Relaxed structures: Fm-3m ScB12(111) on Pnnm CrB4(001)

2 cells of ScB12(111) on 2 of CrB4(001), with [10-1] along [010]; the film is strained by +4.2% and +3.9% in the plane and −0.7% along its normal. The learned potential PET-MAD placed the film on the substrate, for up to three pairs of terminations. DFT then relaxed up to 6 Å on each side of the interface, with the rest of the substrate held and the rest of the film rigid, and the same atoms of each slab alone.

The interface (128 B, 14 Cr and 6 Sc atoms), relaxed in r2SCAN+rVV10:
148
Lattice="0 5.4516 0 -9.4122 0 0 0 0 34.56" pbc="T T F"
Cr -9.411 0 6.776
Cr -4.705 0 6.776
B -5.7 1.749 6.755
B -0.994 1.749 6.755
B -8.76 2.087 6.829
B -4.054 2.087 6.829
B -5.357 3.367 6.832
B -0.65 3.367 6.832
B -8.412 3.704 6.751
B -3.705 3.704 6.751
B -6.33 0.711 7.995
B -1.624 0.711 7.995
B -8.129 0.981 8.03
B -3.423 0.981 8.03
B -5.988 4.471 8.03
B -1.282 4.471 8.03
B -7.791 4.74 8.002
B -3.084 4.74 8.002
Cr -7.057 2.726 8.083
Cr -2.351 2.726 8.083
Cr -9.411 0.001 9.49
Cr -4.705 0.001 9.49
B -5.784 1.735 9.476
B -1.078 1.735 9.476
B -8.656 2.022 9.475
B -3.95 2.022 9.475
B -5.462 3.431 9.475
B -0.756 3.431 9.475
B -8.333 3.717 9.475
B -3.627 3.717 9.475
B -6.291 0.717 10.882
B -1.585 0.717 10.882
B -8.12 0.982 10.882
B -3.414 0.982 10.882
Cr -7.059 2.726 10.882
Cr -2.353 2.726 10.882
B -5.998 4.47 10.882
B -1.292 4.47 10.882
B -7.827 4.734 10.882
B -3.121 4.734 10.882
Cr -4.713 0.015 12.296
B -1.048 1.727 12.292
B -5.757 1.771 12.318
B -8.63 1.987 12.313
B -3.93 2.009 12.299
B -0.766 3.431 12.282
B -5.495 3.481 12.328
B -8.351 3.696 12.306
B -3.659 3.719 12.326
Cr -9.406 5.436 12.303
Cr -2.348 2.708 13.623
B -1.605 0.659 13.68
B -3.402 0.983 13.714
Cr -7.063 2.74 13.683
B -1.301 4.417 13.698
B -6.227 0.814 13.785
B -8.065 0.941 13.75
B -6.049 4.545 13.775
B -7.874 4.679 13.765
B -3.112 4.731 13.78
B -8.76 1.983 15.012
Cr -0.049 5.416 15.04
Cr -4.67 0.104 15.13
B -1.137 1.633 15.062
B -3.767 2.015 15.121
B -0.782 3.344 15.076
B -5.508 3.588 15.121
B -5.719 1.917 15.23
B -8.379 3.63 15.202
B -3.699 3.711 15.171
B -3.035 1.23 16.612
B -1.447 0.42 16.654
B -6.175 1.078 16.675
B -3.05 3.041 16.706
B -1.446 3.983 16.651
B -4.619 4.121 16.724
B -7.721 0.286 16.774
B -9.241 1.266 16.776
B -6.162 3.006 16.776
B -9.267 3.064 16.774
B -7.67 3.954 16.804
B -4.566 0.404 17.14
B -3.618 1.981 18.138
B -0.431 0.38 18.205
B -5.363 1.456 18.214
B -4.992 3.204 18.175
B -0.496 4.011 18.18
B -8.308 4.819 18.218
Sc -7.816 2.168 18.934
Sc -2.907 4.917 18.919
B -0.934 1.277 19.549
B -2.566 2.095 19.519
B -1.029 3.107 19.535
B -5.575 4.086 19.54
B -7.254 4.855 19.547
B -5.798 0.47 19.555
B -1.494 0.347 20.99
B -7.785 0.381 20.993
B -4.604 0.386 20.986
B -9.315 1.271 20.989
B -6.192 1.305 20.995
B -3.08 1.264 20.985
B -9.31 3.112 20.986
B -6.2 3.073 20.99
B -3.079 3.107 20.993
B -7.786 3.99 20.985
B -4.609 3.997 20.989
B -1.486 4.031 20.995
B -6.724 0.376 22.438
B -2.018 1.279 22.433
B -0.441 2.196 22.433
B -2.018 3.102 22.438
B -6.724 4.005 22.433
B -5.147 4.922 22.433
Sc -4.629 2.191 23.111
Sc -9.335 4.917 23.111
B -2.524 0.361 23.765
B -7.255 1.274 23.778
B -8.817 2.215 23.78
B -7.23 3.087 23.765
B -2.549 4 23.778
B -4.111 4.941 23.78
B -7.786 0.31 25.186
B -4.693 0.36 25.24
B -1.462 0.377 25.197
B -9.344 1.263 25.213
B -3.085 1.264 25.205
B -3.08 3.036 25.186
B -9.399 3.086 25.24
B -6.168 3.102 25.197
B -7.791 3.99 25.205
B -4.638 3.989 25.213
B -6.226 1.249 25.261
B -1.52 3.975 25.261
B -3.638 0.301 26.687
B -8.169 1.254 26.657
B -6.741 2.291 26.689
B -8.344 3.027 26.687
B -3.462 3.979 26.657
B -2.035 5.017 26.689
Sc -1.546 2.134 27.119
Sc -6.252 4.859 27.119
B -8.75 0.24 27.842
B -4.219 1.374 27.806
B -5.516 2.344 27.806
B -4.043 2.966 27.842
B -8.925 4.099 27.806
B -0.81 5.07 27.806

The strained slab of Fm-3m ScB12(111) alone (72 B and 6 Sc atoms), relaxed in r2SCAN+rVV10:
78
Lattice="0 5.4516 0 -9.4122 0 0 0 0 25.6" pbc="T T F"
B -6.208 2.993 7.101
B -1.355 3.662 7.226
B -4.596 0.287 7.282
B -2.41 2.383 7.314
B -7.517 4.155 7.251
B -5.204 4.227 7.277
B -3.017 0.822 7.35
B -6.203 1.379 7.437
B -7.745 0.378 7.499
B -8.92 1.546 7.572
B -1.554 5.321 7.587
B -8.98 3.198 7.685
B -0.241 0.427 8.699
B -3.475 2.171 8.72
B -5.046 3.036 8.667
B -0.611 4.182 8.737
B -5.039 1.238 8.768
B -8.318 4.58 8.762
Sc -7.468 2.174 9.549
Sc -3.15 4.847 9.518
B -5.629 0.305 10.104
B -0.782 1.355 10.09
B -2.468 2.103 10.094
B -1.002 3.154 10.11
B -5.585 3.918 10.086
B -7.184 4.764 10.09
B -7.707 0.33 11.55
B -4.526 0.335 11.543
B -1.416 0.297 11.547
B -9.237 1.221 11.546
B -3.002 1.214 11.542
B -6.122 3.023 11.547
B -9.232 3.061 11.543
B -3.001 3.056 11.55
B -7.708 3.94 11.542
B -4.531 3.947 11.546
B -6.114 1.254 11.552
B -1.407 3.98 11.552
B -6.646 0.325 12.995
B -1.94 1.228 12.99
B -0.363 2.146 12.99
B -1.94 3.051 12.995
B -6.646 3.954 12.99
B -5.069 4.872 12.99
Sc -4.551 2.141 13.668
Sc -9.257 4.867 13.668
B -2.446 0.31 14.322
B -7.177 1.224 14.335
B -8.739 2.164 14.337
B -7.152 3.036 14.322
B -2.471 3.949 14.335
B -4.033 4.89 14.337
B -7.708 0.26 15.743
B -3.002 2.985 15.743
B -4.615 0.31 15.797
B -1.384 0.326 15.754
B -9.266 1.212 15.77
B -6.148 1.198 15.818
B -3.007 1.214 15.762
B -9.321 3.035 15.797
B -6.09 3.052 15.754
B -7.713 3.94 15.762
B -4.56 3.938 15.77
B -1.442 3.924 15.818
B -3.56 0.251 17.244
B -8.091 1.203 17.213
B -6.663 2.241 17.246
B -8.266 2.977 17.244
B -3.385 3.929 17.213
B -1.957 4.967 17.246
Sc -1.468 2.083 17.676
Sc -6.174 4.809 17.676
B -8.672 0.19 18.398
B -4.141 1.323 18.363
B -5.438 2.293 18.363
B -3.966 2.915 18.398
B -8.848 4.049 18.363
B -0.732 5.019 18.363

The interface (128 B, 14 Cr and 6 Sc atoms), relaxed in r2SCAN+rVV10:
148
Lattice="0 5.4516 0 -9.4122 0 0 0 0 34.56" pbc="T T F"
Cr -9.411 0 6.718
Cr -4.705 0 6.718
B -5.7 1.749 6.696
B -0.994 1.749 6.696
B -8.412 3.704 6.692
B -3.705 3.704 6.692
B -8.76 2.087 6.77
B -4.054 2.087 6.77
B -5.357 3.367 6.773
B -0.65 3.367 6.773
B -6.33 0.711 7.937
B -1.624 0.711 7.937
B -7.791 4.74 7.943
B -3.084 4.74 7.943
B -8.129 0.981 7.971
B -3.423 0.981 7.971
Cr -7.057 2.726 8.024
Cr -2.351 2.726 8.024
B -5.988 4.471 7.971
B -1.282 4.471 7.971
Cr -9.411 0.001 9.431
Cr -4.705 0.001 9.431
B -5.784 1.735 9.417
B -1.078 1.735 9.417
B -8.656 2.022 9.416
B -3.95 2.022 9.416
B -5.462 3.431 9.417
B -0.756 3.431 9.417
B -8.333 3.717 9.417
B -3.627 3.717 9.417
B -6.291 0.717 10.824
B -1.585 0.717 10.824
B -8.12 0.982 10.824
B -3.414 0.982 10.824
Cr -7.059 2.726 10.824
Cr -2.353 2.726 10.824
B -5.998 4.47 10.824
B -1.292 4.47 10.824
B -7.827 4.734 10.824
B -3.121 4.734 10.824
Cr -4.709 0.013 12.214
B -3.948 2.021 12.23
B -0.762 3.437 12.235
B -3.653 3.723 12.244
Cr -9.409 5.441 12.233
B -5.782 1.742 12.271
B -1.056 1.728 12.25
B -8.636 1.986 12.253
B -5.478 3.458 12.259
B -8.348 3.7 12.259
B -3.424 1.022 13.648
Cr -7.061 2.718 13.577
Cr -2.346 2.731 13.588
B -3.102 4.765 13.638
B -1.595 0.704 13.671
B -8.119 0.942 13.722
B -6.001 4.481 13.731
B -1.295 4.461 13.672
B -7.832 4.686 13.731
B -6.294 0.749 13.784
B -0.758 3.3 14.891
Cr -4.59 0.091 15.001
B -8.735 1.926 15.027
B -3.953 2.103 15.019
B -5.382 3.467 15.043
B -3.599 3.794 15.071
Cr -0.066 5.363 15.08
B -1.156 1.666 15.18
B -5.788 1.844 15.204
B -8.485 3.571 15.199
B -1.661 0.602 16.529
B -3.409 1.177 16.527
B -7.906 2.429 16.546
B -3.196 4.92 16.54
B -6.233 3.127 16.566
B -7.785 4.151 16.659
Sc -0.935 3.341 17.386
Sc -5.819 0.54 17.505
B -0.544 0.499 17.857
B -8.438 1.513 17.921
B -3.772 2.188 17.893
B -5.237 3.219 17.932
B -3.563 3.99 17.947
B -8.328 5.125 17.91
B -2.588 2.376 19.245
B -1.036 1.496 19.277
B -4.16 1.36 19.408
B -7.303 1.451 19.36
B -5.751 2.316 19.384
B -8.869 2.409 19.405
B -8.868 4.173 19.384
B -5.758 4.159 19.353
B -2.574 4.189 19.405
B -4.165 5.039 19.379
B -7.29 5.068 19.385
B -1.058 5.096 19.36
B -7.843 0.528 20.812
B -0.031 1.439 20.802
B -4.689 2.296 20.824
B -3.117 3.203 20.795
B -4.725 4.112 20.82
B -0.021 5.077 20.816
Sc -2.617 0.499 21.477
Sc -7.323 3.225 21.477
B -6.805 0.501 22.152
B -5.228 1.412 22.153
B -0.528 2.312 22.155
B -2.099 3.227 22.152
B -0.522 4.138 22.153
B -5.234 5.038 22.155
B -7.342 1.415 23.602
B -4.16 1.419 23.595
B -1.051 1.381 23.599
B -8.872 2.305 23.598
B -5.748 2.338 23.604
B -2.636 2.298 23.594
B -8.866 4.145 23.595
B -5.757 4.107 23.599
B -2.636 4.141 23.602
B -7.343 5.024 23.594
B -4.166 5.031 23.598
B -1.042 5.064 23.604
B -4.723 0.534 25.029
B -1.58 2.339 25.031
B -0.017 3.26 25.029
B -6.286 5.065 25.031
B -6.295 1.423 25.066
B -1.589 4.149 25.066
Sc -8.833 0.415 25.585
Sc -4.127 3.14 25.585
B -3.67 0.557 26.366
B -2.133 1.437 26.371
B -8.376 3.283 26.366
B -6.84 4.162 26.371
B -6.84 2.343 26.451
B -2.133 5.069 26.451
B -0.878 1.139 27.574
B -8.69 2.046 27.566
B -5.584 3.865 27.574
B -3.983 4.772 27.566
B -7.192 1.236 27.877
B -4.073 1.387 27.904
B -5.633 2.157 27.855
B -2.587 2.227 27.929
B -2.486 3.961 27.877
B -8.779 4.113 27.904
B -0.927 4.883 27.855
B -7.293 4.953 27.929

The strained slab of Fm-3m ScB12(111) alone (72 B and 6 Sc atoms), relaxed in r2SCAN+rVV10:
78
Lattice="0 5.4516 0 -9.4122 0 0 0 0 25.6" pbc="T T F"
B -7.79 4.122 7.199
B -3.036 4.945 7.175
B -1.72 0.379 7.272
B -3.235 1.074 7.296
B -7.849 2.519 7.285
B -6.414 3.323 7.261
Sc -5.765 0.396 7.873
Sc -0.975 3.349 7.877
B -0.519 0.515 8.373
B -8.423 1.444 8.384
B -3.757 2.207 8.366
B -5.215 3.22 8.378
B -3.587 3.972 8.411
B -8.364 5.115 8.397
B -7.3 1.388 9.814
B -1.051 1.474 9.788
B -5.751 2.252 9.803
B -2.602 2.347 9.766
B -8.897 4.143 9.844
B -4.193 4.998 9.838
B -4.184 1.325 9.86
B -8.888 2.367 9.864
B -5.773 4.109 9.852
B -2.587 4.153 9.886
B -7.308 5.024 9.862
B -1.061 5.068 9.87
B -7.841 0.508 11.292
B -0.026 1.415 11.284
B -4.711 2.271 11.284
B -3.133 3.19 11.286
B -4.727 4.096 11.301
B -0.003 5.043 11.304
Sc -2.62 0.481 11.957
Sc -7.327 3.207 11.957
B -6.809 0.483 12.632
B -5.232 1.394 12.633
B -0.532 2.294 12.635
B -2.103 3.209 12.632
B -0.526 4.12 12.633
B -5.238 5.02 12.635
B -7.346 1.397 14.082
B -4.164 1.401 14.075
B -1.055 1.363 14.079
B -8.876 2.287 14.078
B -5.752 2.321 14.084
B -2.64 2.28 14.074
B -8.87 4.127 14.075
B -5.761 4.089 14.079
B -2.64 4.123 14.082
B -7.346 5.006 14.074
B -4.17 5.013 14.078
B -1.046 5.046 14.084
B -4.726 0.516 15.509
B -6.299 1.406 15.546
B -1.584 2.321 15.511
B -0.02 3.242 15.509
B -1.593 4.131 15.546
B -6.29 5.047 15.511
Sc -8.837 0.397 16.065
Sc -4.131 3.122 16.065
B -3.674 0.539 16.847
B -8.38 3.265 16.847
B -2.137 1.419 16.851
B -6.843 2.325 16.931
B -6.843 4.145 16.851
B -2.137 5.051 16.931
B -8.693 2.029 18.046
B -3.987 4.754 18.046
B -0.882 1.121 18.054
B -5.588 3.847 18.054
B -5.637 2.139 18.335
B -0.93 4.865 18.335
B -7.196 1.218 18.357
B -4.077 1.369 18.384
B -2.59 2.209 18.409
B -2.49 3.943 18.357
B -8.783 4.095 18.384
B -7.296 4.935 18.409
